Relaxed structures from a DFT study of one Cr atom on free-standing monolayer GaSe with one Se vacancy in the upper face

They can include metastable forms and reference structures, such as a clean host or a free molecule. Learned potentials proposed many of the starting structures, and made any amorphous part.

A slab (CrGa32Se31, net moment 2 μB), relaxed in r2SCAN+rVV10:
64
Lattice="15.0029 0 0 -7.5014 12.9929 0 0 0 19" pbc="T T F"
Se 0 0.041 6.961
Se -3.679 12.945 7.007
Se 3.678 12.945 7.009
Se 1.899 3.267 7.082
Se 5.637 3.271 7.144
Se 9.363 3.271 7.143
Se 13.1 3.265 7.085
Se -0.002 6.467 7.134
Se -1.871 9.707 7.125
Se 1.867 9.707 7.125
Se -0.001 12.972 7.109
Se 3.776 6.516 7.188
Se 7.5 6.54 7.173
Se 11.223 6.516 7.188
Se 5.658 9.799 7.226
Se 9.341 9.799 7.226
Ga 1.924 1.043 8.116
Ga 13.079 1.04 8.118
Ga 5.624 1.072 8.241
Ga 9.377 1.073 8.241
Ga -0.001 4.29 8.257
Ga 3.744 4.328 8.289
Ga 11.255 4.328 8.29
Ga 7.5 4.37 8.312
Ga -1.865 7.56 8.308
Ga 1.861 7.559 8.308
Ga -3.718 10.835 8.29
Ga -0.002 10.801 8.276
Ga 3.714 10.835 8.291
Ga 5.642 7.627 8.358
Ga 9.358 7.627 8.358
Ga 7.5 10.996 8.389
Ga 1.966 0.758 10.534
Ga 13.033 0.755 10.536
Ga 5.652 1.077 10.672
Ga 9.348 1.077 10.672
Ga -0.001 4.244 10.686
Ga 3.781 4.308 10.728
Ga 11.217 4.309 10.729
Ga 7.5 4.392 10.745
Ga -1.862 7.53 10.738
Ga 1.857 7.53 10.738
Ga -3.714 10.803 10.729
Ga -0.003 10.787 10.711
Ga 3.709 10.801 10.73
Ga 5.659 7.687 10.787
Ga 9.339 7.688 10.787
Ga 7.497 11.529 10.816
Se 1.833 3.055 11.822
Se 13.166 3.053 11.818
Se -5.69 9.922 11.847
Se 5.683 9.92 11.848
Se -0.001 12.975 11.84
Se 5.643 3.232 11.876
Se 9.356 3.232 11.877
Se -0.003 6.393 11.885
Se 3.755 6.486 11.89
Se 7.499 6.544 11.947
Se 11.243 6.487 11.891
Se -1.859 9.695 11.892
Se 1.852 9.693 11.892
Se -3.659 12.974 11.873
Se 3.656 12.972 11.874
Cr 0 1.094 12.039

A slab (CrGa32Se31, net moment 2 μB), relaxed in r2SCAN+rVV10:
64
Lattice="15.0029 0 0 -7.5014 12.9929 0 0 0 19" pbc="T T F"
Se -1.863 3.34 7.009
Se -5.541 9.712 7.008
Se 7.474 12.978 6.958
Se 11.232 0.02 7.085
Se 9.358 3.254 7.143
Se -3.725 6.513 7.109
Se 0.037 6.527 7.125
Se 7.495 6.48 7.144
Se 5.631 9.72 7.082
Se -1.832 9.764 7.125
Se 1.908 9.766 7.133
Se 3.695 0.008 7.226
Se 7.478 0.02 7.187
Se 1.853 3.199 7.226
Se 5.596 3.233 7.173
Se 3.754 6.469 7.187
Ga 13.148 1.151 8.117
Ga 7.569 10.813 8.116
Ga 11.269 4.341 8.241
Ga 9.392 7.592 8.241
Ga 9.389 1.086 8.289
Ga 7.475 4.318 8.312
Ga -0.017 4.364 8.29
Ga -1.846 7.598 8.276
Ga 1.893 7.606 8.307
Ga 5.633 7.592 8.288
Ga -3.732 10.799 8.29
Ga 0.03 10.833 8.307
Ga 3.794 10.854 8.256
Ga 1.735 1.004 8.386
Ga 5.584 1.081 8.357
Ga 3.726 4.299 8.357
Ga 13.369 1.33 10.537
Ga 7.835 10.915 10.535
Ga 9.385 1.129 10.728
Ga 7.456 4.307 10.745
Ga 0.009 4.385 10.729
Ga 11.25 4.364 10.672
Ga -1.834 7.605 10.711
Ga 1.916 7.624 10.738
Ga 5.669 7.568 10.727
Ga 9.403 7.563 10.671
Ga -3.702 10.812 10.729
Ga 0.057 10.844 10.738
Ga 3.833 10.877 10.686
Ga 1.276 0.74 10.813
Ga 5.522 1.065 10.787
Ga 3.682 4.254 10.786
Se 11.447 0.068 11.818
Se 1.76 3.114 11.845
Se -3.728 6.511 11.84
Se 5.781 9.883 11.819
Se -3.928 12.963 11.846
Se 7.513 0.017 11.891
Se 5.592 3.231 11.946
Se -1.897 3.345 11.872
Se 9.388 3.278 11.877
Se 0.041 6.546 11.892
Se 3.77 6.502 11.89
Se 7.531 6.495 11.876
Se -5.556 9.68 11.872
Se -1.815 9.759 11.892
Se 1.972 9.803 11.884
Cr 6.565 12.453 12.042

A slab (CrGa32Se31, net moment 2 μB), relaxed in r2SCAN+rVV10:
64
Lattice="15.0029 0 0 -7.5014 12.9929 0 0 0 19" pbc="T T F"
Se 0.04 0.095 6.733
Se 1.9 3.34 6.877
Se -3.668 12.973 6.904
Se 5.649 3.272 7.007
Se 9.374 3.251 7.038
Se 13.1 3.269 6.983
Se -0.007 6.508 7.004
Se -1.87 9.732 6.999
Se -5.632 9.78 7.014
Se 0.039 12.984 7.017
Se 3.786 6.55 7.102
Se 7.479 6.531 7.082
Se 11.221 6.516 7.055
Se 1.893 9.737 7.079
Se 3.758 12.931 7.075
Se 5.665 9.795 7.151
Ga 1.93 1.133 7.952
Ga 13.216 1.065 8.049
Ga 5.646 1.088 8.13
Ga 0.011 4.324 8.111
Ga 7.565 11.035 8.128
Ga 9.403 1.077 8.173
Ga 3.747 4.329 8.152
Ga 7.503 4.348 8.202
Ga 11.248 4.339 8.186
Ga -1.876 7.582 8.18
Ga 1.851 7.566 8.217
Ga 9.356 7.636 8.21
Ga -3.738 10.845 8.152
Ga -0.016 10.817 8.179
Ga 5.647 7.629 8.296
Ga 3.752 10.79 8.3
Ga 1.894 0.894 10.4
Ga 7.835 11.83 10.421
Ga 13.282 0.859 10.49
Ga -0.015 4.233 10.542
Ga 5.645 1.089 10.562
Ga 9.328 1.105 10.603
Ga 3.692 4.23 10.58
Ga 11.247 4.298 10.617
Ga 7.496 4.353 10.635
Ga -1.9 7.546 10.612
Ga 1.805 7.506 10.646
Ga 9.303 7.703 10.637
Ga -3.785 10.824 10.59
Ga -0.083 10.792 10.607
Ga 5.602 7.56 10.733
Ga 3.647 10.663 10.736
Se 3.779 0.014 11.705
Se 1.807 3.034 11.653
Se 13.152 3.069 11.67
Se 5.614 3.235 11.749
Se 9.204 9.965 11.668
Se 9.371 3.236 11.796
Se -0.059 6.375 11.762
Se 3.68 6.379 11.768
Se 7.514 6.504 11.833
Se 11.204 6.506 11.751
Se -1.947 9.713 11.774
Se 1.703 9.669 11.821
Se 3.743 12.934 11.785
Se -0.006 12.973 11.76
Se 5.29 9.534 12.148
Cr 6.047 11.884 12.267

A slab (CrGa32Se31, net moment 2 μB), relaxed in r2SCAN+rVV10:
64
Lattice="15.0029 0 0 -7.5014 12.9929 0 0 0 19" pbc="T T F"
Cr -0.058 2.191 6.395
Se -7.445 12.927 7.648
Se 5.572 9.679 7.722
Se 9.395 9.68 7.732
Se 5.643 3.209 7.797
Se 9.394 3.195 7.813
Se 7.505 6.445 7.796
Se -0.016 6.464 7.812
Se 3.732 6.467 7.795
Se 11.258 6.451 7.819
Se -1.883 9.716 7.793
Se 1.857 9.715 7.802
Se -3.729 12.97 7.777
Se 0.028 12.97 7.845
Se 1.851 3.231 7.851
Se 3.8 12.954 7.855
Se 13.156 3.179 7.974
Ga 5.626 7.548 8.934
Ga 7.48 10.699 8.892
Ga -3.767 10.797 8.934
Ga 1.88 0.997 8.985
Ga 5.628 1.043 8.978
Ga 9.42 1.038 9.014
Ga 3.816 4.329 8.968
Ga 7.519 4.286 8.967
Ga 11.187 4.326 9.027
Ga -1.883 7.567 8.98
Ga 1.858 7.561 8.972
Ga 9.372 7.553 8.952
Ga -0.013 10.79 8.977
Ga 3.746 10.765 8.98
Ga 13.228 0.913 9.075
Ga 0.02 4.373 9.087
Ga 7.286 11.051 11.346
Ga 13.802 0.641 11.448
Ga 9.493 1.024 11.446
Ga 1.511 1.084 11.434
Ga 5.559 1.053 11.411
Ga 3.743 4.292 11.404
Ga 7.535 4.275 11.401
Ga -1.906 7.59 11.415
Ga 1.844 7.571 11.408
Ga 5.627 7.553 11.366
Ga 9.336 7.606 11.386
Ga -0.042 10.807 11.407
Ga 3.738 10.792 11.418
Ga -3.846 10.851 11.363
Ga 11.321 4.235 11.461
Ga -0.008 4.344 11.514
Se 3.564 0.022 12.489
Se 13.209 3.068 12.509
Se 5.629 3.223 12.549
Se 3.741 6.476 12.522
Se 7.495 6.459 12.528
Se 11.228 6.482 12.538
Se 5.604 9.688 12.547
Se -1.963 9.77 12.541
Se 9.222 9.845 12.455
Se 3.949 12.947 12.512
Se -0.004 12.975 12.538
Se 1.884 3.249 12.592
Se 9.406 3.198 12.587
Se -0.033 6.534 12.605
Se 1.837 9.731 12.562

A slab (CrGa32Se31, net moment 2 μB), relaxed in r2SCAN+rVV10:
64
Lattice="15.0029 0 0 -7.5014 12.9929 0 0 0 19" pbc="T T F"
Cr 5.615 11.831 6.395
Se 0.004 0.065 7.652
Se 1.892 3.286 7.729
Se -3.699 12.966 7.721
Se 5.638 3.263 7.798
Se 9.372 3.269 7.796
Se 13.106 3.26 7.78
Se -0.004 6.489 7.792
Se 3.756 6.511 7.818
Se 7.508 6.526 7.814
Se 11.226 6.516 7.847
Se -1.875 9.729 7.803
Se 1.876 9.73 7.811
Se 0.002 12.977 7.795
Se 3.739 12.964 7.844
Se -5.651 9.794 7.863
Se 5.642 9.795 7.985
Ga 1.971 1.121 8.894
Ga 5.62 1.083 8.935
Ga 0.005 4.317 8.935
Ga 9.313 1.126 8.966
Ga 13.164 1.109 8.98
Ga 3.744 4.327 8.951
Ga 11.254 4.336 8.98
Ga 7.501 4.355 8.969
Ga 5.631 7.513 9.026
Ga -1.869 7.571 8.978
Ga 1.857 7.564 8.98
Ga 9.363 7.624 9.017
Ga -3.726 10.843 8.983
Ga -0.009 10.807 8.971
Ga 3.667 10.811 9.085
Ga 7.569 10.991 9.086
Ga 1.759 0.778 11.348
Ga 13.273 0.75 11.425
Ga 5.616 1.083 11.367
Ga 9.383 1.081 11.402
Ga 0 4.221 11.364
Ga 3.718 4.268 11.386
Ga 11.282 4.27 11.413
Ga 7.504 4.372 11.403
Ga -1.868 7.537 11.408
Ga 1.849 7.532 11.415
Ga 9.338 7.693 11.449
Ga -3.747 10.823 11.421
Ga -0.011 10.789 11.408
Ga 5.643 7.667 11.46
Ga 3.709 10.796 11.511
Ga 7.503 11.613 11.462
Se 1.839 3.056 12.46
Se 13.174 3.053 12.486
Se 5.632 3.247 12.528
Se -0.01 6.392 12.542
Se 3.744 6.468 12.538
Se 11.239 6.485 12.54
Se -5.718 9.926 12.515
Se 5.704 9.884 12.512
Se -0.007 12.98 12.521
Se 9.367 3.247 12.551
Se 7.499 6.531 12.589
Se -1.879 9.704 12.563
Se 1.825 9.682 12.605
Se -3.721 12.989 12.552
Se 3.716 12.983 12.587

A slab (CrGa32Se31), relaxed in r2SCAN+rVV10:
64
Lattice="15.0029 0 0 -7.5014 12.9929 0 0 0 19" pbc="T T F"
Se -0.002 0.007 7
Se 3.802 0.011 7.114
Se 11.197 0.01 7.112
Se -1.899 3.326 7.076
Se 1.895 3.326 7.077
Se 7.499 0.021 7.184
Se 5.63 3.282 7.185
Se 9.369 3.282 7.184
Se -3.764 6.529 7.188
Se -0.002 6.506 7.185
Se 3.76 6.529 7.188
Se 7.499 6.543 7.186
Se -5.596 9.772 7.166
Se -1.877 9.764 7.188
Se 1.873 9.764 7.188
Se 5.592 9.772 7.165
Ga 1.981 1.175 8.236
Ga 13.017 1.175 8.235
Ga 5.627 1.109 8.329
Ga 9.372 1.109 8.328
Ga -0.002 4.31 8.304
Ga 3.739 4.358 8.328
Ga 7.5 4.375 8.34
Ga 11.261 4.357 8.327
Ga -1.874 7.594 8.338
Ga 1.87 7.594 8.338
Ga 5.623 7.62 8.348
Ga 9.376 7.62 8.348
Ga -0.002 10.844 8.34
Ga 7.499 10.803 8.277
Ga -3.741 10.873 8.346
Ga 3.737 10.873 8.346
Cr -0.002 0.224 9.528
Ga -0.001 4.241 10.748
Ga 5.627 1.112 10.761
Ga 9.372 1.112 10.761
Ga 3.728 4.318 10.766
Ga 11.272 4.318 10.765
Ga 7.5 4.378 10.768
Ga -1.867 7.568 10.763
Ga 1.864 7.568 10.764
Ga 5.635 7.639 10.78
Ga 9.365 7.638 10.78
Ga -0.002 10.833 10.769
Ga -3.736 10.857 10.786
Ga 3.733 10.858 10.786
Ga 7.5 11.013 10.796
Ga 1.868 0.927 10.9
Ga 13.129 0.926 10.897
Se 7.499 0.02 11.907
Se 1.872 3.193 11.937
Se 13.128 3.191 11.936
Se 5.629 3.276 11.917
Se 9.371 3.276 11.916
Se -0.002 6.439 11.891
Se -3.758 6.508 11.911
Se 3.755 6.509 11.911
Se 7.5 6.543 11.939
Se -1.87 9.734 11.923
Se 1.866 9.734 11.924
Se -5.655 9.837 11.926
Se 5.652 9.837 11.927
Se -3.679 12.989 11.999
Se 3.675 12.99 12

A slab (CrGa32Se31, net moment 2 μB), relaxed in r2SCAN+rVV10:
64
Lattice="15.0029 0 0 -7.5014 12.9929 0 0 0 19" pbc="T T F"
Se -7.382 12.854 6.838
Se -5.498 9.629 6.924
Se 5.587 9.653 6.986
Se 3.791 0.009 7.123
Se 5.652 3.233 7.147
Se 3.734 6.444 7.122
Se 7.533 6.443 7.112
Se -1.837 9.737 7.116
Se 1.867 9.709 7.105
Se 3.765 12.919 7.061
Se 7.559 0.013 7.181
Se 9.449 3.237 7.223
Se 1.855 3.259 7.171
Se -3.69 6.422 7.234
Se -0.004 6.467 7.203
Se 13.184 3.12 7.344
Ga 7.583 10.671 8.027
Ga 1.831 1.02 8.232
Ga 5.632 7.54 8.224
Ga -3.752 10.803 8.22
Ga 3.771 10.76 8.244
Ga 13.284 0.582 8.253
Ga 9.475 1.042 8.333
Ga 5.651 1.072 8.314
Ga 3.766 4.298 8.309
Ga 7.52 4.308 8.319
Ga -1.847 7.61 8.34
Ga 1.898 7.575 8.301
Ga 9.39 7.58 8.253
Ga 0.027 10.816 8.297
Ga 11.269 4.307 8.435
Ga 0.077 4.358 8.43
Cr 13.19 2.724 9.83
Ga 7.332 10.903 10.439
Ga 13.985 0.315 10.647
Ga 1.495 1.15 10.676
Ga 5.589 1.103 10.743
Ga 3.751 4.323 10.74
Ga 7.522 4.319 10.748
Ga 5.624 7.55 10.656
Ga 1.909 7.66 10.731
Ga 9.306 7.717 10.681
Ga -3.838 10.9 10.651
Ga 0.01 10.873 10.726
Ga 3.794 10.866 10.684
Ga 9.584 1.077 10.765
Ga -1.878 7.701 10.764
Ga 11.267 4.437 10.944
Ga 0.032 4.486 10.933
Se 11.596 0.023 11.792
Se 3.552 0.075 11.762
Se 7.506 6.514 11.846
Se 5.649 9.713 11.777
Se 9.22 9.925 11.765
Se 7.566 0.046 11.855
Se 9.398 3.243 11.941
Se 1.877 3.255 11.929
Se 5.631 3.26 11.909
Se 3.755 6.507 11.867
Se -3.812 6.676 11.889
Se 1.909 9.823 11.876
Se -1.934 9.876 11.869
Se 0.023 6.676 11.956
Se -1.849 3.449 12.162

A slab (CrGa32Se31, net moment 2 μB), relaxed in r2SCAN+rVV10:
64
Lattice="15.0029 0 0 -7.5014 12.9929 0 0 0 19" pbc="T T F"
Se 7.376 12.851 6.838
Se 5.492 9.627 6.924
Se 9.412 9.651 6.983
Se 11.209 0.008 7.126
Se 9.346 3.232 7.148
Se 7.464 6.442 7.111
Se 11.264 6.443 7.122
Se -1.872 9.708 7.103
Se 1.833 9.736 7.117
Se -3.771 12.919 7.062
Se 7.44 0.012 7.181
Se 5.548 3.235 7.223
Se -1.861 3.257 7.173
Se 3.685 6.419 7.235
Se -0.001 6.466 7.202
Se 1.811 3.12 7.342
Ga 7.417 10.667 8.026
Ga 1.713 0.585 8.25
Ga 13.169 1.018 8.236
Ga 9.366 7.538 8.223
Ga -3.776 10.758 8.243
Ga 3.747 10.802 8.22
Ga 5.525 1.041 8.335
Ga 9.347 1.071 8.316
Ga 7.477 4.306 8.319
Ga 11.231 4.298 8.31
Ga -1.903 7.575 8.301
Ga 1.842 7.609 8.34
Ga 5.607 7.577 8.252
Ga -0.032 10.815 8.297
Ga 3.728 4.304 8.436
Ga -0.084 4.358 8.431
Cr 1.8 2.725 9.828
Ga 7.666 10.901 10.439
Ga 1.009 0.313 10.643
Ga 9.408 1.102 10.744
Ga 13.505 1.15 10.68
Ga 7.474 4.317 10.748
Ga 11.246 4.323 10.74
Ga 9.373 7.549 10.655
Ga -1.915 7.66 10.731
Ga 5.691 7.714 10.681
Ga -3.799 10.864 10.684
Ga -0.014 10.873 10.726
Ga 3.833 10.899 10.652
Ga 5.414 1.075 10.765
Ga 1.874 7.699 10.764
Ga 3.729 4.433 10.945
Ga -0.04 4.487 10.934
Se 3.4 0.021 11.791
Se 11.445 0.074 11.763
Se 7.492 6.513 11.845
Se 9.349 9.711 11.777
Se 5.778 9.924 11.763
Se 7.432 0.045 11.856
Se 5.6 3.241 11.942
Se 9.365 3.26 11.909
Se 13.118 3.256 11.93
Se 11.241 6.507 11.866
Se 3.806 6.673 11.889
Se -1.914 9.822 11.876
Se 1.93 9.875 11.869
Se -0.028 6.676 11.956
Se 1.84 3.445 12.162

A slab (CrGa32Se31), relaxed in r2SCAN+rVV10:
64
Lattice="15.0029 0 0 -7.5014 12.9929 0 0 0 19" pbc="T T F"
Cr -0.449 2.089 6.811
Se -1.971 3.944 6.784
Se -7.251 12.748 6.923
Se 1.864 3.237 7.348
Se 0.068 6.644 7.33
Se -1.86 9.776 7.348
Se -3.661 12.969 7.332
Se 7.538 0.009 7.407
Se 9.345 3.236 7.371
Se 5.626 3.254 7.357
Se 3.756 6.517 7.386
Se 7.492 6.518 7.39
Se 11.17 6.609 7.424
Se 1.899 9.786 7.381
Se 5.603 9.753 7.434
Se 9.36 9.752 7.421
Se 3.758 12.975 7.398
Ga 1.867 0.939 8.393
Ga 11.261 4.363 8.41
Ga -0.13 4.457 8.369
Ga 13.211 0.98 8.504
Ga 5.649 1.092 8.531
Ga 3.782 4.357 8.525
Ga 7.49 4.352 8.534
Ga -1.868 7.625 8.503
Ga -3.729 10.819 8.535
Ga 0.01 10.828 8.549
Ga 7.485 10.877 8.543
Ga 9.408 1.086 8.563
Ga 1.904 7.643 8.554
Ga 5.63 7.584 8.569
Ga 9.321 7.628 8.601
Ga 3.73 10.845 8.593
Ga 1.622 0.785 10.847
Ga -0.08 4.269 10.805
Ga 11.282 4.261 10.862
Ga -1.862 7.573 10.932
Ga 13.234 0.812 10.975
Ga 5.584 1.083 10.955
Ga 9.389 1.076 10.993
Ga 3.705 4.276 10.953
Ga 7.473 4.356 10.969
Ga 1.875 7.571 10.975
Ga 5.652 7.635 11.002
Ga 9.321 7.631 11.013
Ga -3.735 10.8 10.968
Ga 0.004 10.804 10.986
Ga 3.735 10.832 11.022
Ga 7.577 11.299 10.974
Se 1.748 3.067 11.903
Se 13.151 3.092 12.01
Se -0.009 6.407 12.047
Se 11.258 6.454 12.035
Se 5.593 3.241 12.123
Se 9.385 3.271 12.077
Se 3.743 6.472 12.115
Se -1.869 9.716 12.14
Se -5.669 9.848 12.111
Se 5.733 9.896 12.064
Se -3.85 12.99 12.058
Se -0.027 12.99 12.12
Se 7.481 6.504 12.181
Se 1.868 9.717 12.173
Se 3.747 12.972 12.217

A slab (CrGa32Se31), relaxed in r2SCAN+rVV10:
64
Lattice="15.0029 0 0 -7.5014 12.9929 0 0 0 19" pbc="T T F"
Se -5.559 9.661 6.908
Se -3.645 12.976 6.909
Se 1.829 3.35 6.98
Se 3.712 6.518 7.049
Se 5.514 9.733 6.98
Se 7.549 0.023 7.109
Se 5.606 3.269 7.084
Se 11.256 6.443 7.11
Se -0.036 6.49 7.121
Se 7.474 6.504 7.085
Se -1.873 9.743 7.08
Se 1.862 9.777 7.12
Se 11.281 0.03 7.173
Se 9.382 3.245 7.171
Se 13.116 3.208 7.173
Se -7.39 12.928 7.322
Ga 2.13 1.211 8.106
Ga 7.518 10.54 8.105
Ga -3.781 10.844 8.147
Ga 5.636 1.083 8.207
Ga 3.706 4.363 8.207
Ga 1.849 7.594 8.243
Ga 5.575 7.6 8.207
Ga 9.382 7.571 8.208
Ga 9.387 1.086 8.344
Ga -0.026 4.326 8.303
Ga 7.477 4.344 8.258
Ga 11.254 4.319 8.345
Ga -1.904 7.586 8.261
Ga -0.021 10.848 8.26
Ga 3.742 10.852 8.302
Ga 13.127 1.082 8.408
Ga 14.813 0.109 10.091
Ga 1.959 1.289 10.524
Ga 7.365 10.65 10.524
Ga 5.546 1.096 10.643
Ga 3.695 4.375 10.646
Ga 5.56 7.606 10.646
Ga 9.325 7.642 10.644
Ga -3.851 10.885 10.591
Ga -0.084 4.349 10.749
Ga 7.464 4.353 10.682
Ga -1.936 7.618 10.688
Ga 1.823 7.609 10.668
Ga -0.064 10.86 10.686
Ga 3.693 10.891 10.748
Ga 9.331 1.08 10.783
Ga 11.232 4.37 10.784
Cr 12.818 1.262 11.009
Se 3.628 0.039 11.783
Se 5.56 3.269 11.794
Se 3.701 6.525 11.821
Se 7.451 6.543 11.794
Se -0.043 6.559 11.84
Se -1.986 9.808 11.79
Se 1.799 9.75 11.84
Se 9.282 9.831 11.785
Se 7.383 0.027 11.852
Se 1.846 3.296 11.861
Se 9.316 3.283 11.883
Se 11.169 6.585 11.853
Se 5.569 9.746 11.861
Se -1.921 3.453 12.092
Se 3.55 12.93 12.09

A slab (CrGa32Se31), relaxed in r2SCAN+rVV10:
64
Lattice="15.0029 0 0 -7.5014 12.9929 0 0 0 19" pbc="T T F"
Se 0 0.006 6.926
Se 7.5 0.011 7.325
Se -1.893 3.295 7.263
Se 1.889 3.295 7.264
Se 5.629 3.257 7.317
Se 9.37 3.257 7.319
Se -0.002 6.498 7.313
Se 3.753 6.501 7.326
Se 7.5 6.497 7.319
Se 11.247 6.501 7.326
Se -5.601 9.717 7.262
Se 5.597 9.717 7.262
Se -1.88 9.752 7.315
Se 1.876 9.752 7.315
Se -3.708 12.991 7.266
Se 3.706 12.991 7.265
Ga 1.854 1.077 8.274
Ga 13.147 1.077 8.273
Ga 7.5 10.857 8.273
Ga 5.625 1.095 8.477
Ga 9.375 1.094 8.477
Ga -0.003 4.323 8.465
Ga 3.753 4.334 8.477
Ga 7.499 4.337 8.481
Ga 11.246 4.335 8.477
Ga -1.873 7.586 8.472
Ga 1.87 7.586 8.471
Ga 5.629 7.584 8.477
Ga 9.371 7.584 8.477
Ga -3.765 10.838 8.466
Ga -0.002 10.83 8.47
Ga 3.761 10.839 8.467
Cr -0.002 0.006 9.575
Ga 5.602 1.096 10.909
Ga 9.397 1.095 10.908
Ga -0.002 4.302 10.901
Ga 3.745 4.313 10.908
Ga 7.499 4.336 10.912
Ga 11.256 4.312 10.909
Ga -1.873 7.585 10.9
Ga 1.87 7.585 10.9
Ga 5.643 7.602 10.908
Ga 9.356 7.602 10.909
Ga -3.782 10.849 10.902
Ga -0.002 10.831 10.899
Ga 3.777 10.849 10.903
Ga 1.655 0.961 11.009
Ga 13.344 0.96 11.009
Ga 7.5 11.086 11.009
Se 7.5 0.009 12.047
Se -0.002 6.484 12.048
Se 3.752 6.501 12.045
Se 11.247 6.5 12.045
Se -1.89 9.758 12.046
Se 1.886 9.757 12.046
Se 3.703 0.018 12.052
Se 11.295 0.017 12.054
Se 1.861 3.207 12.052
Se 13.138 3.206 12.053
Se 5.624 3.254 12.074
Se 9.375 3.254 12.072
Se 7.5 6.502 12.072
Se 5.658 9.784 12.054
Se 9.341 9.784 12.056
